Relaxed surfaces of RbLiN2O6 (P21)

Miller indices refer to the conventional cell with roughly a = 7.1 Å, b = 6.3 Å, c = 7.2 Å, beta = 115.7°. A slab's termination, or an adsorbate's site, needn't be the most stable one. Unless it was free, the lattice is the bulk crystal's, which may come from another functional.

A (101) slab (6 Li, 12 N, 36 O and 6 Rb atoms), relaxed in r2SCAN with the first 20 atoms held:
60
Lattice="6.2926 0 0 0 12.0901 0 0 0 26.8925" pbc="T T F"
O 3.301 5.957 11.744
O 4.097 7.978 11.747
O 3.571 3.121 12.263
N 3.385 7.085 12.281
N 3.38 1.896 12.443
O 2.247 1.409 12.489
O 4.397 1.142 12.573
Li 2.3 4.542 12.678
Rb 3.154 10.565 12.782
O 2.798 7.332 13.348
O 5.945 10.72 13.545
Rb 0.007 7.486 14.111
Li 5.446 1.42 14.214
O 1.251 4.82 14.319
N 0.233 4.066 14.449
O 5.393 4.553 14.404
O 0.424 2.841 14.629
N 0.239 10.967 14.612
O 0.154 0.005 15.149
O 0.951 10.074 15.146
O 2.381 7.709 8.168
O 4.211 2.361 8.419
O 2.13 1.765 8.532
N 3.343 1.485 8.6
N 3.491 8.072 8.568
O 4.394 7.217 8.805
O 3.764 9.284 8.754
O 3.716 0.307 8.871
Rb 2.891 4.819 8.997
Li 2.714 10.796 9.058
O 5.746 4.659 9.873
Rb 6.228 1.508 10.314
Li 5.459 7.621 10.375
O 1.324 10.964 10.364
N 0.333 10.2 10.626
O 5.503 10.687 10.738
O 0.55 8.976 10.781
N 0.138 4.98 10.852
O 0.128 6.151 11.304
O 0.895 4.12 11.389
O 4.041 1.842 15.504
O 3.274 11.901 15.588
N 3.285 0.982 16.04
O 3.696 9.076 16.112
O 2.357 7.365 16.155
N 3.479 7.851 16.266
O 4.47 7.088 16.528
Li 2.313 10.431 16.518
Rb 3.082 4.454 16.578
O 2.599 1.303 17.019
Li 5.86 7.256 17.835
Rb 6.038 1.143 17.896
O 0.57 5.655 18.022
O 0.618 8.768 18.139
O 1.248 10.835 18.087
N 0.197 4.477 18.293
N 0.344 9.98 18.325
O 5.276 4.197 18.36
O 1.064 3.6 18.473
O 5.527 10.343 18.725

A (101) slab (6 Li, 12 N, 36 O and 6 Rb atoms), relaxed in r2SCAN with the first 20 atoms held:
60
Lattice="6.2926 0 0 0 12.0901 0 0 0 27.0851" pbc="T T F"
O 5.945 4.758 11.744
Rb 0.007 1.525 12.31
Li 5.446 7.548 12.414
O 1.251 10.948 12.519
N 0.233 10.194 12.649
O 5.393 10.681 12.603
N 0.239 5.005 12.811
O 0.424 8.969 12.828
O 0.951 4.113 13.345
O 0.154 6.133 13.348
O 3.301 5.957 13.737
O 4.097 7.978 13.74
O 3.571 3.121 14.257
N 3.385 7.085 14.274
N 3.38 1.896 14.436
O 2.247 1.409 14.482
O 4.397 1.142 14.567
Li 2.3 4.542 14.671
Rb 3.154 10.565 14.775
O 2.798 7.332 15.341
O 5.989 11.621 7.974
O 5.429 4.636 8.519
N 0.315 4.274 8.707
Rb 6.226 7.615 8.747
Li 5.726 1.536 8.761
O 1.239 5.117 8.751
O 0.599 3.055 8.861
N 0.366 11.404 8.995
O 0.864 10.279 9.244
O 0.57 0.255 9.809
O 4.303 1.959 9.965
O 3.504 12.035 10.069
N 3.532 1.109 10.508
O 2.175 7.463 10.546
N 3.287 7.995 10.677
O 3.444 9.227 10.654
O 4.314 7.25 10.817
Li 2.185 10.749 10.753
Rb 3.158 4.507 10.861
O 2.843 1.461 11.481
O 5.99 10.629 15.604
Rb 0.011 7.583 16.224
Li 5.331 1.341 16.332
O 1.168 4.84 16.268
O 0.298 2.863 16.431
N 0.141 4.095 16.408
O 5.321 4.627 16.539
N 0.386 10.981 16.578
O 0.358 0.055 17.016
O 1.157 10.131 17.12
O 3.717 11.835 17.276
O 4.01 1.811 17.841
N 3.512 0.686 18.09
O 3.745 9.035 18.225
Rb 3.08 4.475 18.338
O 4.385 6.973 18.334
Li 2.58 10.554 18.324
N 3.461 7.816 18.378
O 2.283 7.454 18.566
O 2.843 0.469 19.111

A (111) slab (8 Li, 16 N, 48 O and 8 Rb atoms), relaxed in r2SCAN with the first 40 atoms held:
80
Lattice="9.568 0 0 -1.8243 9.2846 0 0 0 27.6888" pbc="T T F"
O 4.212 6.034 11.199
O 5.973 3.004 11.541
Li 3.018 3.397 11.515
O 0.306 5.673 11.635
O 1.122 0.9 11.65
Li 7.908 3.233 11.824
Rb 6.274 8.525 11.867
O 4.156 1.889 11.954
N 5.408 2.007 12.044
O 7.818 5.159 12.125
N -0.768 5.935 12.18
N 0.706 1.879 12.274
N 4.091 5.814 12.416
Rb 1.705 8.326 12.354
O 1.436 2.866 12.527
O 6.059 1.143 12.655
O 9.071 1.902 12.688
O 3.637 4.724 12.832
O -0.903 7.029 12.817
O 4.406 6.713 13.241
O 1.897 0.201 14.448
O 1.835 6.456 14.79
Li -1.12 6.848 14.764
O 6.551 4.351 14.899
O 5.736 9.124 14.884
Rb 3.96 2.692 15.116
Li 3.77 6.685 15.073
O 0.018 5.34 15.204
N 1.269 5.459 15.294
N 6.486 0.102 15.43
O 3.68 8.611 15.374
N 6.136 5.331 15.523
Rb 8.959 2.493 15.603
N -0.048 9.266 15.665
O 6.866 6.317 15.776
O 1.92 4.594 15.904
O 4.932 5.353 15.937
O 6.351 1.196 16.066
O -0.502 8.175 16.081
O 2.092 0.88 16.49
O 3.91 2.896 7.779
O 7.303 2.249 8.086
O 2.773 7.418 8.203
Li 6.701 0.229 8.449
O 6.024 7.905 8.429
O 2.195 1.876 8.613
N 3.043 2.792 8.644
O -1.737 9.063 8.748
N 7.235 7.969 8.781
Rb 0.685 5.367 8.897
N 2.361 8.336 8.923
Rb 5.662 4.857 9.139
O 4.896 0.054 9.172
O 7.808 6.932 9.179
N 7.726 2.253 9.263
O 1.204 8.258 9.44
O 2.975 3.667 9.575
Li 1.684 0.419 9.707
O 8.272 3.273 9.754
O 7.567 1.232 9.967
O 7.514 3.739 17.718
O 9.182 0.552 18.045
O 3.536 3.294 17.981
Li 6.17 0.934 18.065
O 5.518 8.688 18.177
O 2.506 7.522 18.313
Li 1.546 0.851 18.396
N 6.76 8.781 18.375
O 4.396 0.403 18.539
O 1.492 2.788 18.558
N 2.497 3.555 18.616
N 1.965 8.602 18.617
Rb -0.089 5.863 18.667
N 7.137 3.493 18.9
Rb 4.914 5.939 18.906
O 7.366 7.835 18.894
O 0.765 8.604 19.012
O 6.652 2.382 19.189
O 2.42 4.593 19.307
O 7.232 4.382 19.772
